Relaxed structures from a DFT study of gaseous Ru(allyl)(CO)3; name: (allyl)tricarbonylruthenium

They can include metastable forms and fragments. An ion may have rearranged or come apart. Learned potentials proposed many of the starting structures.

The neutral form of Ru(allyl)(CO)3 (6 C, 5 H, 3 O and 1 Ru atoms, doublet), relaxed in ωB97X-D3(BJ):
15
pbc="F F F"
Ru -0.595 0.045 0.213
C 1.342 1.133 -0.044
C 1.542 -0.116 0.594
C 1.157 -1.321 -0.042
H 1.507 1.221 -1.122
H 1.524 2.045 0.529
H 1.724 -0.128 1.676
H 1.308 -1.436 -1.119
H 1.201 -2.25 0.533
C -1.005 0.077 -1.658
O -1.269 0.095 -2.77
C -1.656 1.577 0.691
O -2.272 2.51 0.932
C -1.878 -1.312 0.679
O -2.631 -2.141 0.908

The cation of Ru(allyl)(CO)3 (6 C, 5 H, 3 O and 1 Ru atoms, charge +1, singlet), relaxed in ωB97X-D3(BJ):
15
pbc="F F F"
Ru -0.099 0.401 -0.444
C -1.272 -0.956 0.789
C 0.089 -1.31 0.943
C 0.882 -1.528 -0.208
H -1.86 -0.645 1.656
H -1.855 -1.428 -0.019
H 0.583 -1.126 1.905
H 1.962 -1.661 -0.113
H 0.428 -2.033 -1.077
C 1.133 1.061 -1.853
O 1.849 1.412 -2.649
C -1.526 1.768 -0.624
O -2.355 2.527 -0.707
C 0.757 1.45 0.806
O 1.285 2.069 1.595

The anion of Ru(allyl)(CO)3 (6 C, 5 H, 3 O and 1 Ru atoms, charge -1, singlet), relaxed in ωB97X-D3(BJ):
15
pbc="F F F"
Ru -0.216 0.191 -0.579
C -0.746 -0.553 1.425
C 0.505 0.155 1.412
C 1.524 -0.459 0.605
H -0.724 -1.649 1.47
H -1.595 -0.1 1.952
H 0.644 1.12 1.907
H 1.616 -1.552 0.625
H 2.477 0.068 0.48
C -1.766 1.259 -0.717
O -2.731 1.905 -0.771
C 0.811 1.338 -1.669
O 1.474 2.031 -2.327
C -0.531 -1.407 -1.583
O -0.742 -2.347 -2.229
